Relaxed structures: Pm-3m ZrRh3(100) on P63/mmc NiSb(10-10)

5 cells of ZrRh3(100) on 4 of NiSb(10-10), with [010] along [1-210]; the film is strained by +4.1% and −0.2% in the plane and −1.7% along its normal. The learned potential PET-MAD placed the film on the substrate, for up to three pairs of terminations. DFT then relaxed up to 6 Å on each side of the interface, with the rest of the substrate held and the rest of the film rigid, and the same atoms of each slab alone.

The interface (32 Ni, 45 Rh, 32 Sb and 15 Zr atoms), relaxed in r2SCAN+rVV10:
124
Lattice="3.9148 0 0 0 20.406 0 0 0 38.4" pbc="T T F"
Sb 0.001 1.274 7.43
Sb 0.001 6.376 7.43
Sb 0.001 11.477 7.43
Sb 0.001 16.579 7.43
Ni 1.956 0.03 8.591
Ni 1.958 2.518 8.589
Ni 1.956 5.131 8.591
Ni 1.958 7.62 8.589
Ni 1.956 10.233 8.591
Ni 1.958 12.722 8.589
Ni 1.956 15.334 8.591
Ni 1.958 17.823 8.589
Sb 3.914 3.825 9.514
Sb 3.914 8.927 9.514
Sb 3.914 14.028 9.514
Sb 3.914 19.13 9.514
Sb 1.957 1.275 10.79
Sb 1.957 6.377 10.79
Sb 1.957 11.478 10.79
Sb 1.957 16.58 10.79
Ni 0.001 2.559 11.864
Ni 3.914 5.094 11.863
Ni 0.001 7.66 11.864
Ni 3.914 10.195 11.863
Ni 0.001 12.762 11.864
Ni 3.914 15.297 11.863
Ni 0.001 17.863 11.864
Ni 3.914 20.398 11.863
Sb 1.957 3.826 12.984
Sb 1.957 8.928 12.984
Sb 1.957 14.029 12.984
Sb 1.957 19.131 12.984
Sb 0 1.275 14.114
Sb 0 6.377 14.114
Sb 0 11.478 14.114
Sb 0 16.58 14.114
Ni 1.958 7.681 15.138
Ni 1.958 15.276 15.138
Ni 1.958 0.013 15.244
Ni 1.958 2.538 15.244
Ni 1.958 10.214 15.203
Ni 1.958 12.743 15.204
Ni 1.957 5.032 15.294
Ni 1.958 17.925 15.294
Sb 0 8.972 16.329
Sb 0 13.985 16.329
Sb 0 3.52 16.624
Sb 0 19.438 16.625
Sb 1.958 6.546 17.337
Sb 1.958 16.411 17.337
Sb 1.958 11.479 17.447
Ni 0.001 5.311 18.374
Ni 0.001 17.646 18.374
Ni 0.001 10.261 18.544
Ni 0.001 12.696 18.544
Ni 0.001 7.789 18.568
Ni 0.001 15.169 18.567
Sb 1.959 1.276 19.497
Ni 0.001 3.086 19.453
Ni 0.001 19.872 19.452
Sb 1.958 9.195 19.745
Sb 1.958 13.762 19.746
Sb 1.958 5.116 19.902
Sb 1.959 17.842 19.901
Rh 1.959 11.479 21.333
Rh 0.001 1.276 21.378
Rh 0.001 9.419 21.438
Rh 0.001 13.539 21.438
Rh 1.959 3.17 21.483
Rh 0.001 5.288 21.538
Rh 1.959 7.288 21.48
Rh 1.959 15.67 21.48
Rh 0.001 17.669 21.538
Rh 1.959 19.788 21.483
Zr 0.001 11.479 23.247
Zr 0.001 7.403 23.327
Zr 0.001 15.555 23.327
Rh 1.959 1.276 23.411
Zr 0.001 3.31 23.402
Rh 1.959 5.332 23.425
Rh 1.959 9.445 23.359
Rh 1.959 13.513 23.359
Rh 1.959 17.626 23.425
Zr 0.001 19.648 23.402
Rh 0.002 1.276 25.299
Rh 1.959 3.317 25.317
Rh 0.002 5.351 25.303
Rh 1.959 7.403 25.28
Rh 0.002 9.447 25.276
Rh 1.959 11.479 25.26
Rh 0.002 13.511 25.276
Rh 1.959 15.555 25.28
Rh 0.002 17.607 25.303
Rh 1.959 19.64 25.317
Rh 1.96 1.276 27.21
Zr 0 3.317 27.193
Rh 1.96 5.357 27.21
Zr 0 7.398 27.193
Rh 1.96 9.438 27.21
Zr 0 11.479 27.193
Rh 1.96 13.52 27.21
Zr 0 15.56 27.193
Rh 1.96 17.601 27.21
Zr 0 19.642 27.193
Rh 0.001 1.274 29.148
Rh 1.958 3.316 29.145
Rh 0.001 5.356 29.148
Rh 1.958 7.397 29.145
Rh 0.001 9.437 29.148
Rh 1.958 11.479 29.145
Rh 0.001 13.518 29.148
Rh 1.958 15.56 29.145
Rh 0.001 17.599 29.148
Rh 1.958 19.641 29.145
Zr 0.002 3.316 30.942
Zr 0.002 7.397 30.942
Zr 0.002 11.478 30.942
Zr 0.002 15.559 30.942
Zr 0.002 19.64 30.942
Rh 1.96 1.275 31.02
Rh 1.96 5.356 31.02
Rh 1.96 9.437 31.02
Rh 1.96 13.518 31.02
Rh 1.96 17.599 31.02

The strained slab of Pm-3m ZrRh3(100) alone (45 Rh and 15 Zr atoms), relaxed in r2SCAN+rVV10:
60
Lattice="3.9148 0 0 0 20.406 0 0 0 23.04" pbc="T T F"
Rh 0.002 1.278 6.763
Rh 1.96 3.318 6.761
Rh 0.002 5.359 6.763
Rh 1.96 7.399 6.761
Rh 0.002 9.44 6.763
Rh 1.96 11.48 6.761
Rh 0.002 13.522 6.763
Rh 1.96 15.561 6.761
Rh 0.002 17.603 6.763
Rh 1.96 19.643 6.761
Rh 1.959 1.278 8.612
Zr 0.002 3.319 8.571
Rh 1.959 5.359 8.612
Zr 0.002 7.4 8.571
Rh 1.959 9.44 8.612
Zr 0.002 11.481 8.571
Rh 1.959 13.521 8.612
Zr 0.002 15.562 8.571
Rh 1.959 17.603 8.612
Zr 0.002 19.644 8.571
Rh 0.002 1.278 10.518
Rh 1.959 3.319 10.505
Rh 0.002 5.359 10.518
Rh 1.959 7.4 10.505
Rh 0.002 9.441 10.518
Rh 1.959 11.481 10.505
Rh 0.002 13.522 10.518
Rh 1.959 15.562 10.505
Rh 0.002 17.603 10.518
Rh 1.959 19.643 10.505
Rh 1.961 1.278 12.431
Zr 0 3.319 12.414
Rh 1.961 5.359 12.431
Zr 0 7.4 12.414
Rh 1.961 9.441 12.431
Zr 0 11.482 12.414
Rh 1.961 13.522 12.431
Zr 0 15.563 12.414
Rh 1.961 17.603 12.431
Zr 0 19.644 12.414
Rh 0.002 1.277 14.369
Rh 1.959 3.318 14.366
Rh 0.002 5.358 14.369
Rh 1.959 7.399 14.366
Rh 0.002 9.439 14.369
Rh 1.959 11.481 14.366
Rh 0.002 13.52 14.369
Rh 1.959 15.562 14.366
Rh 0.002 17.602 14.369
Rh 1.959 19.643 14.366
Rh 1.96 1.277 16.24
Zr 0.003 3.318 16.163
Rh 1.96 5.358 16.24
Zr 0.003 7.399 16.163
Rh 1.96 9.439 16.24
Zr 0.003 11.48 16.163
Rh 1.96 13.521 16.24
Zr 0.003 15.561 16.163
Rh 1.96 17.602 16.24
Zr 0.003 19.643 16.163

The interface (32 Ni, 45 Rh, 32 Sb and 15 Zr atoms), relaxed in r2SCAN+rVV10:
124
Lattice="3.9148 0 0 0 20.406 0 0 0 38.4" pbc="T T F"
Sb 0.001 1.274 7.375
Sb 0.001 6.376 7.375
Sb 0.001 11.477 7.375
Sb 0.001 16.579 7.375
Ni 1.956 0.03 8.536
Ni 1.958 2.518 8.534
Ni 1.956 5.131 8.536
Ni 1.958 7.62 8.534
Ni 1.956 10.233 8.536
Ni 1.958 12.722 8.534
Ni 1.956 15.334 8.536
Ni 1.958 17.823 8.534
Sb 3.914 3.825 9.459
Sb 3.914 8.927 9.459
Sb 3.914 14.028 9.459
Sb 3.914 19.13 9.459
Sb 1.957 1.275 10.735
Sb 1.957 6.377 10.735
Sb 1.957 11.478 10.735
Sb 1.957 16.58 10.735
Ni 0.001 2.559 11.809
Ni 3.914 5.094 11.808
Ni 0.001 7.66 11.809
Ni 3.914 10.195 11.808
Ni 0.001 12.762 11.809
Ni 3.914 15.297 11.808
Ni 0.001 17.863 11.809
Ni 3.914 20.398 11.808
Sb 1.957 3.826 12.929
Sb 1.957 8.928 12.929
Sb 1.957 14.029 12.929
Sb 1.957 19.131 12.929
Sb 0 1.275 14.059
Sb 0 6.377 14.059
Sb 0 11.478 14.059
Sb 0 16.58 14.059
Ni 1.958 5.098 15.132
Ni 1.958 7.656 15.132
Ni 1.957 0.028 15.177
Ni 1.957 12.726 15.177
Ni 1.958 15.287 15.174
Ni 1.958 17.873 15.174
Ni 1.958 2.547 15.277
Ni 1.958 10.207 15.277
Sb 0 13.972 16.233
Sb 0 19.188 16.233
Sb 0 3.832 16.285
Sb 0 8.922 16.285
Sb 1.959 6.377 17.371
Sb 1.958 16.58 17.402
Sb 1.958 1.398 17.654
Sb 1.958 11.355 17.655
Ni 0.001 15.33 18.405
Ni 0.001 17.83 18.405
Ni 0.001 5.1 18.457
Ni 0.001 7.654 18.457
Ni 0.001 12.766 18.477
Ni 0.001 20.394 18.477
Ni 0.002 2.338 19.33
Ni 0.002 10.416 19.331
Sb 1.958 14.094 19.442
Sb 1.958 19.067 19.442
Sb 1.959 4.074 19.586
Sb 1.959 8.68 19.586
Rh 1.96 6.376 21.414
Zr 0.002 0.316 21.505
Rh 1.96 2.274 21.493
Rh 1.96 10.479 21.493
Zr 0.002 12.436 21.505
Zr 0.003 16.578 21.508
Zr 0.002 4.33 21.749
Zr 0.002 8.421 21.748
Rh 1.96 14.555 21.837
Rh 1.96 18.603 21.837
Rh 1.96 0.307 23.444
Rh 0.003 2.268 23.434
Rh 0.003 10.484 23.434
Rh 1.96 12.445 23.444
Rh 1.96 4.339 23.492
Rh 0.003 6.376 23.465
Rh 1.96 8.413 23.492
Rh 0.003 14.537 23.517
Rh 1.96 16.579 23.484
Rh 0.003 18.621 23.516
Zr 0.002 0.279 25.417
Rh 1.96 2.293 25.429
Zr 0.002 4.33 25.426
Rh 1.96 6.376 25.423
Zr 0.002 8.423 25.426
Rh 1.96 10.458 25.429
Zr 0.002 12.474 25.417
Zr 0.002 16.579 25.436
Rh 1.96 14.529 25.46
Rh 1.96 18.628 25.46
Rh 1.959 0.254 27.328
Rh 0.003 2.296 27.337
Rh 1.959 4.335 27.328
Rh 0.003 6.377 27.337
Rh 1.959 8.416 27.328
Rh 0.003 10.458 27.337
Rh 1.959 12.497 27.328
Rh 0.003 14.539 27.337
Rh 1.959 16.578 27.328
Rh 0.003 18.62 27.337
Zr 0.003 0.257 29.253
Rh 1.961 2.295 29.278
Zr 0.003 4.338 29.253
Rh 1.961 6.376 29.278
Zr 0.003 8.419 29.253
Rh 1.961 10.457 29.278
Zr 0.003 12.501 29.253
Rh 1.961 14.539 29.278
Zr 0.003 16.582 29.253
Rh 1.961 18.62 29.278
Rh 1.962 0.249 31.042
Rh 1.962 4.33 31.042
Rh 1.962 8.411 31.042
Rh 1.962 12.492 31.042
Rh 1.962 16.574 31.042
Rh 0.003 2.295 31.051
Rh 0.003 6.377 31.051
Rh 0.003 10.458 31.051
Rh 0.003 14.539 31.051
Rh 0.003 18.62 31.051

The strained slab of Pm-3m ZrRh3(100) alone (45 Rh and 15 Zr atoms), relaxed in r2SCAN+rVV10:
60
Lattice="3.9148 0 0 0 20.406 0 0 0 23.04" pbc="T T F"
Rh 1.962 2.296 6.808
Rh 1.962 6.377 6.808
Rh 1.962 10.458 6.808
Rh 1.962 14.539 6.808
Rh 1.962 18.62 6.808
Zr 0.004 0.255 6.868
Zr 0.004 4.336 6.868
Zr 0.004 8.418 6.868
Zr 0.004 12.499 6.868
Zr 0.004 16.58 6.868
Rh 1.962 0.255 8.667
Rh 0.004 2.296 8.67
Rh 1.962 4.336 8.667
Rh 0.004 6.377 8.67
Rh 1.962 8.418 8.667
Rh 0.004 10.458 8.67
Rh 1.962 12.499 8.667
Rh 0.004 14.539 8.67
Rh 1.962 16.58 8.667
Rh 0.004 18.62 8.67
Zr 0.004 0.255 10.595
Rh 1.962 2.295 10.641
Zr 0.004 4.337 10.595
Rh 1.962 6.377 10.641
Zr 0.004 8.418 10.595
Rh 1.962 10.458 10.641
Zr 0.004 12.499 10.595
Rh 1.962 14.539 10.641
Zr 0.004 16.58 10.595
Rh 1.962 18.62 10.641
Rh 1.961 0.255 12.516
Rh 0.005 2.296 12.525
Rh 1.961 4.336 12.516
Rh 0.005 6.378 12.525
Rh 1.961 8.417 12.516
Rh 0.005 10.459 12.525
Rh 1.961 12.498 12.516
Rh 0.005 14.54 12.525
Rh 1.961 16.579 12.516
Rh 0.005 18.621 12.525
Zr 0.005 0.258 14.441
Zr 0.005 4.339 14.441
Zr 0.005 8.42 14.441
Zr 0.005 12.502 14.441
Zr 0.005 16.583 14.441
Rh 1.962 2.296 14.466
Rh 1.962 6.377 14.466
Rh 1.962 10.458 14.466
Rh 1.962 14.539 14.466
Rh 1.962 18.621 14.466
Rh 1.964 0.25 16.23
Rh 0.005 2.296 16.239
Rh 1.964 4.331 16.23
Rh 0.005 6.378 16.239
Rh 1.964 8.412 16.23
Rh 0.005 10.459 16.239
Rh 1.964 12.493 16.23
Rh 0.005 14.54 16.239
Rh 1.964 16.575 16.23
Rh 0.005 18.621 16.239
